Relaxed structures: Pm-3m ScPd3(110) on Pnma Na2S5(110)

4 cells of ScPd3(110) on 1 of Na2S5(110), with [1-10] along [001]; the film is strained by +2.5% and +2.3% in the plane and −1.5% along its normal. The learned potential PET-MAD placed the film on the substrate, for up to three pairs of terminations. DFT then relaxed up to 6 Å on each side of the interface, with the rest of the substrate held and the rest of the film rigid, and the same atoms of each slab alone.

The interface (24 Na, 60 Pd, 60 S and 20 Sc atoms), relaxed in r2SCAN+rVV10:
164
Lattice="5.7396 0 0 0 16.257 0 0 0 48" pbc="T T F"
S 4.973 3.686 6.795
Na 1.484 5.383 7.123
S 0.855 2.805 7.704
S 4.072 4.996 8.145
S 5.031 6.871 8.15
S 4.861 10.511 8.256
Na 0.053 0.57 9.154
Na 2.902 8.739 9.154
S 0.859 6.737 9.5
S 0.676 10.546 9.557
S 1.556 12.45 9.566
S 3.55 2.201 10.132
Na 1.219 3.988 10.311
S 4.772 14.572 10.261
Na 4.078 11.833 10.835
S 1.979 1.225 11.036
S 0.669 13.622 11.042
S 4.471 3.37 11.589
S 3.522 5.218 11.685
S 3.872 9.099 11.687
Na 0.016 7.056 12.291
Na 2.879 15.133 12.319
S 2.228 8.897 12.912
S 1.92 5.041 12.974
S 1.295 10.741 13.015
S 5.097 0.478 13.463
Na 1.693 2.294 13.621
S 3.82 12.84 13.6
Na 4.563 10.054 14.32
S 0.95 15.766 14.341
S 2.228 11.87 14.478
S 4.165 1.607 14.926
S 5.097 3.451 15.028
S 4.79 7.307 14.967
Na 2.87 5.292 15.646
Na 0 13.421 15.646
S 0.95 3.277 16.325
S 0.642 7.133 16.263
S 1.575 8.977 16.366
S 3.512 14.971 16.814
Na 1.177 0.53 16.972
S 4.79 11.076 16.951
Na 4.047 8.29 17.671
S 1.92 14.002 17.691
S 0.642 10.106 17.828
S 3.82 5.543 18.318
S 4.444 16.1 18.277
S 3.512 1.687 18.379
Na 0 3.528 18.997
Na 2.87 11.656 18.997
S 2.228 5.369 19.614
S 1.92 1.513 19.675
S 1.295 7.213 19.716
S 5.097 13.207 20.165
S 3.82 9.312 20.302
Na 1.693 15.023 20.322
Na 4.563 6.526 21.021
S 0.95 12.238 21.042
S 2.228 8.342 21.179
S 4.165 14.336 21.627
S 4.79 3.779 21.668
S 5.177 16.142 21.794
Na 2.863 1.836 22.332
Na 5.648 9.999 22.264
S 1.159 15.883 22.921
S 1.54 5.493 22.989
S 0.551 3.657 23.079
S 4.833 7.596 23.541
Na 1.822 13.253 23.818
S 3.961 11.408 24
Na 3.896 5.02 24.274
S 0.728 6.701 24.449
S 4.198 1.212 24.806
S 5.087 12.505 25.346
S 4.566 14.446 25.281
Na 1.015 0.571 25.491
Na 4.244 9.15 25.68
S 2.106 3.433 25.883
S 3.648 2.165 26.531
S 3.36 6.544 26.851
S 2.766 14.771 26.86
Na 5.545 4.813 26.999
S 2.532 10.714 27.133
Pd 2.169 8.424 27.746
Pd 2.559 0.647 27.929
Pd 2.391 4.648 27.948
Pd 2.154 12.872 27.892
S 5.595 8.764 28.271
Pd 1.139 2.618 29.239
Pd 1.137 10.719 29.176
Sc 4.035 10.774 29.17
Sc 4.008 14.824 29.211
Pd 1.089 14.95 29.228
Sc 3.997 2.648 29.297
Pd 1.042 6.626 29.345
Sc 3.966 6.729 29.269
Pd 5.455 12.793 30.443
Pd 5.403 0.625 30.511
Pd 5.4 4.617 30.511
Pd 2.553 0.611 30.603
Pd 2.558 4.678 30.603
Pd 2.597 8.729 30.573
Pd 5.458 8.77 30.638
Pd 2.553 12.791 30.554
Pd 4.034 10.802 31.907
Pd 4.042 14.816 31.892
Sc 1.137 2.642 31.966
Pd 4.01 2.627 31.954
Sc 1.152 6.676 32.02
Pd 4.038 6.693 31.961
Sc 1.173 10.787 32.004
Sc 1.154 14.839 31.969
Pd 2.608 0.586 33.324
Pd 5.47 0.596 33.304
Pd 2.608 4.664 33.33
Pd 5.471 4.661 33.31
Pd 2.611 8.748 33.304
Pd 5.471 8.749 33.323
Pd 2.616 12.817 33.303
Pd 5.479 12.808 33.286
Pd 1.16 2.64 34.689
Sc 4.03 2.64 34.689
Pd 1.16 6.704 34.689
Sc 4.03 6.704 34.689
Pd 1.16 10.768 34.689
Sc 4.03 10.768 34.689
Pd 1.16 14.832 34.689
Sc 4.03 14.832 34.689
Pd 2.595 0.607 36.071
Pd 5.465 0.607 36.071
Pd 2.595 4.672 36.071
Pd 5.465 4.672 36.071
Pd 2.595 8.736 36.071
Pd 5.465 8.736 36.071
Pd 2.595 12.8 36.071
Pd 5.465 12.8 36.071
Sc 1.157 2.638 37.434
Pd 4.056 2.64 37.44
Sc 1.157 6.702 37.434
Pd 4.056 6.705 37.44
Sc 1.157 10.767 37.434
Pd 4.056 10.769 37.44
Sc 1.157 14.831 37.434
Pd 4.056 14.833 37.44
Pd 2.595 0.609 38.763
Pd 2.595 4.673 38.763
Pd 2.595 8.737 38.763
Pd 2.595 12.801 38.763
Pd 5.442 0.608 38.89
Pd 5.442 4.673 38.89
Pd 5.442 8.737 38.89
Pd 5.442 12.801 38.89
Pd 1.14 2.64 40.082
Sc 3.989 2.64 40.143
Pd 1.14 6.705 40.082
Sc 3.989 6.704 40.143
Pd 1.14 10.769 40.082
Sc 3.989 10.768 40.143
Pd 1.14 14.833 40.082
Sc 3.989 14.833 40.143
Pd 2.583 0.609 41.375
Pd 2.583 4.674 41.375
Pd 2.583 8.738 41.375
Pd 2.583 12.802 41.375

The slab of Pnma Na2S5(110) alone (24 Na and 60 S atoms), relaxed in r2SCAN+rVV10:
84
Lattice="5.7396 0 0 0 16.257 0 0 0 34.56" pbc="T T F"
S 4.973 3.686 6.759
Na 1.484 5.383 7.087
S 0.855 2.805 7.669
S 4.072 4.996 8.11
S 5.031 6.871 8.114
S 4.861 10.511 8.22
Na 0.053 0.57 9.119
Na 2.902 8.739 9.118
S 0.859 6.737 9.464
S 0.676 10.546 9.522
S 1.556 12.45 9.53
S 3.55 2.201 10.096
S 4.772 14.572 10.225
Na 1.219 3.988 10.276
Na 4.078 11.833 10.8
S 1.979 1.225 11.001
S 0.669 13.622 11.007
S 4.471 3.37 11.554
S 3.522 5.218 11.649
S 3.872 9.099 11.651
Na 0.016 7.056 12.256
Na 2.879 15.133 12.283
S 1.92 5.041 12.938
S 2.228 8.897 12.877
S 1.295 10.741 12.979
S 5.097 0.478 13.428
Na 1.693 2.294 13.585
S 3.82 12.84 13.565
Na 4.563 10.054 14.284
S 0.95 15.766 14.305
S 2.228 11.87 14.442
S 4.165 1.607 14.89
S 4.79 7.307 14.931
S 5.097 3.451 14.993
Na 2.87 5.292 15.61
Na 0 13.421 15.61
S 0.642 7.133 16.227
S 0.95 3.277 16.289
S 1.575 8.977 16.33
S 3.512 14.971 16.778
Na 1.177 0.53 16.936
S 4.79 11.076 16.915
Na 4.047 8.29 17.635
S 1.92 14.002 17.656
S 0.642 10.106 17.793
S 4.444 16.1 18.241
S 3.512 1.687 18.343
S 3.82 5.543 18.282
Na 0 3.528 18.961
Na 2.87 11.656 18.961
S 1.92 1.513 19.64
S 2.228 5.369 19.578
S 1.295 7.213 19.68
S 5.097 13.207 20.129
S 3.82 9.312 20.266
Na 1.693 15.023 20.287
Na 4.563 6.526 20.986
S 0.95 12.238 21.006
S 2.228 8.342 21.143
S 4.79 3.779 21.633
S 4.165 14.336 21.592
S 5.077 16.199 21.654
Na 2.878 1.763 22.317
Na 5.738 9.968 22.308
S 0.642 3.611 22.942
S 0.972 16.022 22.912
S 1.597 5.455 23.023
S 4.838 7.588 23.564
S 3.513 11.472 23.587
Na 1.177 13.263 23.785
Na 4.071 4.832 24.311
S 1.871 10.509 24.379
S 0.676 6.618 24.473
S 4.409 12.653 25.05
S 3.494 14.535 25.012
S 3.73 2.088 25.134
Na 5.735 0.026 25.455
Na 2.938 8.273 25.472
S 1.189 3.829 26.448
S 1.981 14.585 26.382
S 2.131 1.954 26.454
S 3.715 5.991 26.914
Na 4.38 3.415 27.531
S 2.089 5.098 27.816

The strained slab of Pm-3m ScPd3(110) alone (60 Pd and 20 Sc atoms), relaxed in r2SCAN+rVV10:
80
Lattice="5.7396 0 0 0 16.257 0 0 0 26.88" pbc="T T F"
Pd 2.779 0.654 6.751
Pd 2.779 4.718 6.751
Pd 2.779 8.783 6.751
Pd 2.779 12.847 6.751
Pd 1.292 2.686 8.013
Sc 4.143 2.686 7.995
Pd 1.292 6.75 8.013
Sc 4.143 6.75 7.995
Pd 1.292 10.815 8.013
Sc 4.143 10.815 7.995
Pd 1.292 14.879 8.013
Sc 4.143 14.879 7.995
Pd 5.561 0.654 9.224
Pd 5.561 4.718 9.224
Pd 5.561 8.782 9.224
Pd 5.561 12.847 9.224
Pd 2.701 0.654 9.352
Pd 2.701 4.718 9.352
Pd 2.701 8.782 9.352
Pd 2.701 12.846 9.352
Sc 1.277 2.686 10.701
Pd 4.168 2.686 10.678
Sc 1.277 6.75 10.701
Pd 4.168 6.75 10.678
Sc 1.277 10.814 10.701
Pd 4.168 10.814 10.678
Sc 1.277 14.878 10.701
Pd 4.168 14.879 10.678
Pd 5.589 0.653 12.041
Pd 5.589 4.718 12.041
Pd 5.589 8.782 12.041
Pd 5.589 12.846 12.041
Pd 2.725 0.653 12.069
Pd 2.725 4.718 12.069
Pd 2.725 8.782 12.069
Pd 2.725 12.846 12.069
Pd 1.288 2.685 13.43
Sc 4.157 2.685 13.43
Pd 1.288 6.749 13.43
Sc 4.157 6.749 13.43
Pd 1.288 10.814 13.43
Sc 4.157 10.814 13.43
Pd 1.288 14.878 13.43
Sc 4.157 14.878 13.43
Pd 2.723 0.653 14.811
Pd 5.592 0.653 14.811
Pd 2.723 4.717 14.811
Pd 5.592 4.717 14.811
Pd 2.723 8.782 14.811
Pd 5.592 8.782 14.811
Pd 2.723 12.846 14.811
Pd 5.592 12.846 14.811
Sc 1.285 2.684 16.174
Pd 4.184 2.686 16.18
Sc 1.285 6.748 16.174
Pd 4.184 6.75 16.18
Sc 1.285 10.812 16.174
Pd 4.184 10.815 16.18
Sc 1.285 14.877 16.174
Pd 4.184 14.879 16.18
Pd 2.723 0.654 17.503
Pd 2.723 4.718 17.503
Pd 2.723 8.783 17.503
Pd 2.723 12.847 17.503
Pd 5.569 0.654 17.63
Pd 5.569 4.718 17.63
Pd 5.569 8.782 17.63
Pd 5.569 12.847 17.63
Pd 1.268 2.686 18.822
Pd 1.268 6.75 18.822
Pd 1.268 10.815 18.822
Pd 1.268 14.879 18.822
Sc 4.117 2.686 18.883
Sc 4.117 6.75 18.883
Sc 4.117 10.814 18.883
Sc 4.117 14.878 18.883
Pd 2.711 0.655 20.115
Pd 2.711 4.719 20.115
Pd 2.711 8.784 20.115
Pd 2.711 12.848 20.115

The interface (24 Na, 60 Pd, 60 S and 20 Sc atoms), relaxed in r2SCAN+rVV10:
164
Lattice="5.7396 0 0 0 16.257 0 0 0 48" pbc="T T F"
S 4.973 3.686 7.039
Na 1.484 5.383 7.366
S 0.855 2.805 7.948
S 4.072 4.996 8.389
S 5.031 6.871 8.394
S 4.861 10.511 8.5
Na 0.053 0.57 9.398
Na 2.902 8.739 9.398
S 0.859 6.737 9.744
S 0.676 10.546 9.801
S 1.556 12.45 9.809
S 3.55 2.201 10.376
S 4.772 14.572 10.504
Na 1.219 3.988 10.555
Na 4.078 11.833 11.079
S 1.979 1.225 11.28
S 0.669 13.622 11.286
S 4.471 3.37 11.833
S 3.522 5.218 11.929
S 3.872 9.099 11.931
Na 0.016 7.056 12.535
Na 2.879 15.133 12.563
S 1.92 5.041 13.218
S 2.228 8.897 13.156
S 1.295 10.741 13.259
S 5.097 0.478 13.707
S 3.82 12.84 13.844
Na 1.693 2.294 13.865
Na 4.563 10.054 14.564
S 0.95 15.766 14.584
S 2.228 11.87 14.721
S 4.165 1.607 15.17
S 4.79 7.307 15.211
S 5.097 3.451 15.272
Na 2.87 5.292 15.89
Na 0 13.421 15.89
S 0.642 7.133 16.507
S 0.95 3.277 16.568
S 1.575 8.977 16.609
S 3.512 14.971 17.058
Na 1.177 0.53 17.215
S 4.79 11.076 17.195
Na 4.047 8.29 17.914
S 1.92 14.002 17.935
S 0.642 10.106 18.072
S 4.444 16.1 18.521
S 3.512 1.687 18.623
S 3.82 5.543 18.561
Na 0 3.528 19.24
Na 2.87 11.656 19.24
S 1.92 1.513 19.919
S 2.228 5.369 19.858
S 1.295 7.213 19.96
S 5.097 13.207 20.408
S 3.82 9.312 20.545
Na 1.693 15.023 20.566
Na 4.563 6.526 21.265
S 0.95 12.238 21.286
S 2.228 8.342 21.423
S 4.79 3.779 21.912
S 4.165 14.336 21.871
S 5.1 16.181 22.026
Na 2.824 1.776 22.632
Na 5.723 9.947 22.601
S 0.661 3.718 23.221
S 1.519 5.61 23.186
S 0.953 15.944 23.322
S 4.771 7.679 23.824
Na 0.893 13.198 23.982
Na 3.961 5.023 24.231
S 3.263 11.161 24.312
S 0.689 6.779 24.677
S 1.393 10.672 25.038
S 4.011 2.412 25.109
S 3.248 14.275 25.362
S 4.183 12.471 25.639
Na 5.377 16.056 25.865
Na 2.974 8.751 26.04
S 1.102 1.921 26.649
S 3.607 6.247 26.585
S 3.13 1.491 26.714
Na 5.223 4.132 26.997
S 1.914 14.775 27.198
S 2.094 5.037 27.585
Pd 0.715 10.294 28.8
Pd 3.525 10.286 28.842
Pd 0.519 14.22 28.843
Pd 3.49 14.296 28.796
Pd 0.693 2.102 28.887
Pd 3.559 2.106 28.868
Pd 0.642 6.299 28.855
Pd 3.637 6.37 28.908
Sc 2.103 0.03 30.157
Pd 4.983 0.078 30.163
Sc 2.126 4.237 30.16
Pd 4.987 4.187 30.202
Sc 2.112 8.315 30.16
Pd 5.013 8.31 30.156
Sc 2.09 12.255 30.151
Pd 4.922 12.276 30.174
Pd 0.676 2.139 31.525
Pd 3.538 2.148 31.512
Pd 0.663 6.245 31.535
Pd 3.538 6.244 31.543
Pd 0.664 10.299 31.523
Pd 3.533 10.278 31.55
Pd 0.67 14.321 31.52
Pd 3.55 14.326 31.518
Pd 2.115 0.111 32.875
Sc 4.983 0.112 32.895
Pd 2.112 4.193 32.886
Sc 4.983 4.197 32.906
Pd 2.104 8.261 32.903
Sc 4.981 8.267 32.905
Pd 2.1 12.319 32.898
Sc 4.97 12.297 32.917
Pd 0.673 2.155 34.265
Pd 3.543 2.155 34.265
Pd 0.673 6.219 34.265
Pd 3.543 6.219 34.265
Pd 0.673 10.284 34.265
Pd 3.543 10.284 34.265
Pd 0.673 14.348 34.265
Pd 3.543 14.348 34.265
Sc 2.108 0.123 35.646
Pd 4.978 0.123 35.646
Sc 2.108 4.187 35.646
Pd 4.978 4.187 35.646
Sc 2.108 8.251 35.646
Pd 4.978 8.251 35.646
Sc 2.108 12.316 35.646
Pd 4.978 12.316 35.646
Pd 0.67 2.155 37.021
Pd 3.55 2.156 37.02
Pd 0.67 6.22 37.021
Pd 3.55 6.22 37.02
Pd 0.67 10.284 37.021
Pd 3.55 10.284 37.02
Pd 0.67 14.348 37.021
Pd 3.55 14.348 37.02
Pd 2.108 0.124 38.381
Sc 4.978 0.122 38.371
Pd 2.108 4.188 38.381
Sc 4.978 4.186 38.371
Pd 2.108 8.253 38.381
Sc 4.978 8.25 38.371
Pd 2.108 12.317 38.381
Sc 4.978 12.315 38.371
Pd 3.523 2.155 39.848
Pd 3.523 6.22 39.848
Pd 3.523 10.284 39.848
Pd 3.523 14.348 39.848
Pd 0.694 2.157 39.85
Pd 0.694 6.222 39.85
Pd 0.694 10.286 39.85
Pd 0.694 14.35 39.85
Sc 2.112 0.128 40.936
Sc 2.112 4.192 40.936
Sc 2.112 8.256 40.936
Sc 2.112 12.321 40.936
Pd 4.98 0.124 40.996
Pd 4.98 4.189 40.996
Pd 4.98 8.253 40.996
Pd 4.98 12.317 40.996

The strained slab of Pm-3m ScPd3(110) alone (60 Pd and 20 Sc atoms), relaxed in r2SCAN+rVV10:
80
Lattice="5.7396 0 0 0 16.257 0 0 0 25.6" pbc="T T F"
Pd 0.706 2.161 6.75
Pd 3.514 2.16 6.75
Pd 0.706 6.225 6.75
Pd 3.514 6.225 6.75
Pd 0.707 10.29 6.75
Pd 0.706 14.354 6.75
Pd 3.514 14.354 6.75
Pd 3.515 10.289 6.75
Sc 2.112 0.128 7.982
Pd 4.981 0.129 8.02
Sc 2.111 4.193 7.982
Pd 4.981 4.193 8.02
Sc 2.111 8.256 7.983
Pd 4.982 8.257 8.021
Sc 2.111 12.321 7.983
Pd 4.981 12.321 8.02
Pd 0.678 2.161 9.401
Pd 3.546 2.161 9.402
Pd 0.679 6.225 9.401
Pd 3.546 6.225 9.402
Pd 0.678 10.29 9.402
Pd 3.546 10.29 9.402
Pd 0.679 14.354 9.401
Pd 3.546 14.354 9.402
Sc 4.981 0.128 10.734
Sc 4.984 4.191 10.734
Sc 4.981 8.257 10.734
Sc 4.982 12.321 10.734
Pd 2.112 0.129 10.763
Pd 2.113 4.193 10.763
Pd 2.112 8.257 10.763
Pd 2.112 12.322 10.763
Pd 0.677 2.161 12.123
Pd 3.547 2.161 12.123
Pd 0.677 6.225 12.123
Pd 3.547 6.225 12.123
Pd 0.677 10.289 12.123
Pd 3.547 10.289 12.123
Pd 0.677 14.354 12.123
Pd 3.547 14.354 12.123
Sc 2.112 0.129 13.504
Pd 4.982 0.129 13.504
Sc 2.112 4.193 13.504
Pd 4.982 4.193 13.504
Sc 2.112 8.257 13.504
Pd 4.982 8.257 13.504
Sc 2.112 12.322 13.504
Pd 4.982 12.322 13.504
Pd 0.675 2.161 14.879
Pd 3.554 2.162 14.878
Pd 0.675 6.225 14.879
Pd 3.554 6.226 14.878
Pd 0.675 10.29 14.879
Pd 3.554 10.29 14.878
Pd 0.675 14.354 14.879
Pd 3.554 14.354 14.878
Pd 2.112 0.13 16.239
Sc 4.982 0.128 16.229
Pd 2.112 4.194 16.239
Sc 4.982 4.192 16.229
Pd 2.112 8.258 16.239
Sc 4.982 8.256 16.229
Pd 2.112 12.323 16.239
Sc 4.982 12.32 16.229
Pd 0.698 2.163 17.708
Pd 3.528 2.161 17.706
Pd 0.698 6.227 17.708
Pd 3.528 6.226 17.706
Pd 0.698 10.292 17.708
Pd 3.528 10.29 17.706
Pd 0.698 14.356 17.708
Pd 3.528 14.354 17.706
Sc 2.116 0.134 18.794
Sc 2.116 4.198 18.794
Sc 2.116 8.262 18.794
Sc 2.116 12.326 18.794
Pd 4.984 0.13 18.854
Pd 4.984 4.195 18.854
Pd 4.984 8.259 18.854
Pd 4.984 12.323 18.854
